Relaxed surfaces of GaS (P63/mmc)

Miller indices refer to the conventional cell with roughly a = 3.6 Å, c = 15.4 Å. A slab's termination, or an adsorbate's site, needn't be the most stable one. Unless it was free, the lattice is the bulk crystal's, which may come from another functional.

A (0001) slab (8 Ga and 8 S atoms), relaxed in r2SCAN+rVV10 with the first 8 atoms held:
16
Lattice="3.6103 0 0 -1.8052 3.1266 0 0 0 41.9411" pbc="T T F"
S 0 2.084 14.757
Ga 1.805 1.042 15.848
Ga 1.805 1.042 18.306
S 0 2.084 19.397
S 1.805 1.042 22.544
Ga 0 2.084 23.635
Ga 0 2.084 26.093
S 1.805 1.042 27.184
S 1.805 1.042 7.028
Ga 0 2.084 8.085
Ga 0 2.084 10.525
S 1.805 1.042 11.58
S 0 2.084 30.361
Ga 1.805 1.042 31.416
Ga 1.805 1.042 33.856
S 0 2.084 34.913
